Relaxed surfaces of NbIn3Rh4 (Im-3m)

Miller indices refer to the conventional cell with roughly a = 6.4 Å. A slab's termination, or an adsorbate's site, needn't be the most stable one. Unless it was free, the lattice is the bulk crystal's, which may come from another functional.

A (110) slab (6 In, 2 Nb and 8 Rh atoms), relaxed in r2SCAN with the first 8 atoms held:
16
Lattice="5.5363 0 0 -1.8454 5.2197 0 0 0 21.5606" pbc="T T F"
In 3.672 1.318 5.949
In 0.018 3.902 5.949
Rh 0.864 1.222 6.347
Rh 2.827 3.997 6.347
Nb 0 0 8.4
Rh 2.768 0 8.4
Rh -0.923 2.61 8.4
In 1.845 2.61 8.4
In 3.71 1.291 10.628
In -0.019 3.928 10.628
Rh 0.929 1.313 10.71
Rh 2.762 3.906 10.71
Rh 2.768 0 12.78
Rh -0.923 2.61 12.78
Nb 1.845 2.61 12.825
In 0 0 13.283

A (110) slab (6 In, 2 Nb and 8 Rh atoms), relaxed in r2SCAN with the first 8 atoms held:
16
Lattice="5.5363 0 0 -1.8454 5.2197 0 0 0 21.5606" pbc="T T F"
In 0 0 5.785
Nb 1.845 2.61 6.241
Rh 2.768 0 6.265
Rh -0.923 2.61 6.265
Rh 0.923 1.305 8.4
In 3.691 1.305 8.4
In 0 3.915 8.4
Rh 2.768 3.915 8.4
Rh 2.768 0 10.627
Rh -0.923 2.61 10.627
In 1.845 2.61 10.641
Nb 0 0 10.773
Rh 0.885 1.252 12.741
Rh 2.806 3.968 12.741
In 3.682 1.311 13.12
In 0.008 3.909 13.12

A (110) slab with O added as an adsorbate (12 In, 4 Nb, 1 O and 16 Rh atoms), relaxed in r2SCAN with the first 16 atoms held:
33
Lattice="3.6909 5.2197 0 -7.3817 5.2197 0 0 0 21.5606" pbc="T T F"
In -1.864 1.318 5.949
In -5.518 3.902 5.949
In 0.018 3.902 5.949
In -3.709 6.538 5.949
Rh 0.864 1.222 6.347
Rh -2.71 3.997 6.347
Rh 2.827 3.997 6.347
Rh -0.981 6.442 6.347
Nb 0 0 8.4
In -3.691 2.61 8.4
Rh -0.923 2.61 8.4
In 1.845 2.61 8.4
Rh -4.614 5.22 8.4
Nb -1.845 5.22 8.4
Rh 0.923 5.22 8.4
Rh -2.768 7.83 8.4
In -5.558 3.93 10.599
In -0.024 3.932 10.644
In -3.676 6.514 10.614
In -1.83 1.293 10.668
Rh 0.915 1.344 10.693
Rh -2.777 3.918 10.692
Rh 2.729 3.908 10.691
Rh -0.93 6.532 10.693
Nb -3.632 2.569 12.833
Rh -4.689 5.24 12.763
Rh -2.811 7.894 12.764
Rh -1.148 2.804 12.862
Rh 0.664 5.366 12.862
Nb -5.406 7.738 12.916
In -0.063 0.044 13.109
In -2.042 5.36 13.358
O 0.828 3.323 14.058

A (110) slab with O added as an adsorbate (12 In, 4 Nb, 1 O and 16 Rh atoms), relaxed in r2SCAN with the first 16 atoms held:
33
Lattice="3.6909 5.2197 0 -7.3817 5.2197 0 0 0 21.5606" pbc="T T F"
In -1.864 1.318 5.949
In -5.518 3.902 5.949
In 0.018 3.902 5.949
In -3.709 6.538 5.949
Rh 0.864 1.222 6.347
Rh -2.71 3.997 6.347
Rh 2.827 3.997 6.347
Rh -0.981 6.442 6.347
Nb 0 0 8.4
In -3.691 2.61 8.4
Rh -0.923 2.61 8.4
In 1.845 2.61 8.4
Rh -4.614 5.22 8.4
Nb -1.845 5.22 8.4
Rh 0.923 5.22 8.4
Rh -2.768 7.83 8.4
In -1.835 1.298 10.603
Rh 0.911 1.289 10.638
In -5.547 3.922 10.603
In 0.017 3.903 10.641
Rh 2.78 3.931 10.638
In -3.708 6.537 10.641
Rh -2.764 3.92 10.706
Rh -0.927 6.519 10.706
Nb -3.691 2.61 12.808
Rh -0.97 2.61 12.755
Rh -4.598 5.175 12.755
Rh 0.907 5.264 12.755
Rh -2.721 7.829 12.755
In 0 0 13.124
Nb 1.845 2.61 13.303
In -1.845 5.22 13.284
O 1.845 2.61 14.997

A (110) slab with CO added as an adsorbate (1 C, 12 In, 4 Nb, 1 O and 16 Rh atoms), relaxed in r2SCAN with the first 16 atoms held:
34
Lattice="3.6909 5.2197 0 -7.3817 5.2197 0 0 0 21.5606" pbc="T T F"
In -1.864 1.318 5.949
In -5.518 3.902 5.949
In 0.018 3.902 5.949
In -3.709 6.538 5.949
Rh 0.864 1.222 6.347
Rh -2.71 3.997 6.347
Rh 2.827 3.997 6.347
Rh -0.981 6.442 6.347
Nb 0 0 8.4
In -3.691 2.61 8.4
Rh -0.923 2.61 8.4
In 1.845 2.61 8.4
Rh -4.614 5.22 8.4
Nb -1.845 5.22 8.4
Rh 0.923 5.22 8.4
Rh -2.768 7.83 8.4
In -5.582 3.947 10.6
In -0.043 3.945 10.614
In -3.671 6.511 10.611
In -1.834 1.297 10.68
Rh 0.903 1.358 10.698
Rh -2.79 3.893 10.721
Rh 2.711 3.917 10.699
Rh -0.909 6.551 10.723
Nb -3.712 2.625 12.842
Rh -4.692 5.241 12.759
Nb -5.443 7.762 12.827
Rh -2.816 7.899 12.759
Rh -0.97 2.801 12.874
Rh 0.728 5.199 12.876
In -0.082 0.06 13.178
In -2.025 5.348 13.277
C 0.409 3.625 14.239
O 0.339 3.671 15.42

A (110) slab with CO added as an adsorbate (1 C, 12 In, 4 Nb, 1 O and 16 Rh atoms), relaxed in r2SCAN with the first 16 atoms held:
34
Lattice="3.6909 5.2197 0 -7.3817 5.2197 0 0 0 21.5606" pbc="T T F"
In -1.864 1.318 5.949
In -5.518 3.902 5.949
In 0.018 3.902 5.949
In -3.709 6.538 5.949
Rh 0.864 1.222 6.347
Rh -2.71 3.997 6.347
Rh 2.827 3.997 6.347
Rh -0.981 6.442 6.347
Nb 0 0 8.4
In -3.691 2.61 8.4
Rh -0.923 2.61 8.4
In 1.845 2.61 8.4
Rh -4.614 5.22 8.4
Nb -1.845 5.22 8.4
Rh 0.923 5.22 8.4
Rh -2.768 7.83 8.4
In -5.571 3.94 10.604
In -0.029 3.936 10.623
In -3.678 6.515 10.615
In -1.833 1.296 10.672
Rh 0.905 1.339 10.689
Rh -2.782 3.901 10.719
Rh 2.73 3.92 10.689
Rh -0.914 6.542 10.719
Nb -3.729 2.637 12.837
Rh -4.684 5.242 12.764
Nb -5.476 7.787 12.844
Rh -2.813 7.888 12.764
Rh -0.987 2.754 12.851
Rh 0.765 5.233 12.851
In -0.062 0.044 13.177
In -1.998 5.327 13.263
C 0.538 3.535 14.272
O 0.255 3.734 15.403

A (110) slab (12 In, 4 Nb and 16 Rh atoms), relaxed in r2SCAN with the first 16 atoms held:
32
Lattice="3.6909 5.2197 0 -7.3817 5.2197 0 0 0 21.5606" pbc="T T F"
In -1.864 1.318 5.949
In -5.518 3.902 5.949
In 0.018 3.902 5.949
In -3.709 6.538 5.949
Rh 0.864 1.222 6.347
Rh -2.71 3.997 6.347
Rh 2.827 3.997 6.347
Rh -0.981 6.442 6.347
Nb 0 0 8.4
In -3.691 2.61 8.4
Rh -0.923 2.61 8.4
In 1.845 2.61 8.4
Rh -4.614 5.22 8.4
Nb -1.845 5.22 8.4
Rh 0.923 5.22 8.4
Rh -2.768 7.83 8.4
In -1.826 1.291 10.624
In -5.565 3.935 10.63
In -0.028 3.935 10.631
In -3.672 6.511 10.625
Rh 0.927 1.324 10.713
Rh -2.785 3.904 10.713
Rh 2.751 3.905 10.714
Rh -0.918 6.545 10.712
Nb -3.687 2.607 12.822
Rh -0.945 2.617 12.783
Rh -4.627 5.236 12.783
Rh 0.908 5.238 12.783
Nb -5.532 7.827 12.821
Rh -2.788 7.836 12.783
In -0.013 0.008 13.284
In -1.859 5.228 13.286
